Relaxed surfaces of Mo3As (I-42m)

Miller indices refer to the conventional cell with roughly a = 10.0 Å, c = 4.9 Å. A slab's termination, or an adsorbate's site, needn't be the most stable one. Unless it was free, the lattice is the bulk crystal's, which may come from another functional.

A (110) slab (8 As and 24 Mo atoms), relaxed in r2SCAN with the first 12 atoms held:
32
Lattice="4.937 0 0 2.4685 7.0555 0 0 0 27.399" pbc="T T F"
Mo 1.117 0 11.434
As 2.468 2.04 12.211
As 4.937 5.016 12.211
Mo 4.937 2.488 12.66
Mo 2.468 4.568 12.66
Mo 3.725 0 13.054
Mo 1.256 0 14.345
Mo 2.468 2.488 14.739
Mo 4.937 4.568 14.739
As 4.937 2.04 15.188
As 2.468 5.016 15.188
Mo 3.586 0 15.965
As 2.368 1.995 7.609
As 4.837 5.061 7.609
Mo 3.927 0 7.829
Mo 4.864 2.556 7.961
Mo 2.396 4.5 7.961
Mo 1.274 0 8.895
Mo 1.251 2.767 10.082
Mo 3.72 4.289 10.082
Mo 3.743 1.292 10.163
Mo 6.211 5.763 10.163
Mo 1.274 1.292 17.236
Mo 3.743 5.763 17.236
Mo 3.72 2.767 17.317
Mo 6.188 4.289 17.317
Mo 3.743 0 18.504
Mo 2.396 2.556 19.438
Mo 4.864 4.5 19.438
Mo 1.459 0 19.57
As 4.837 1.995 19.79
As 2.368 5.061 19.79
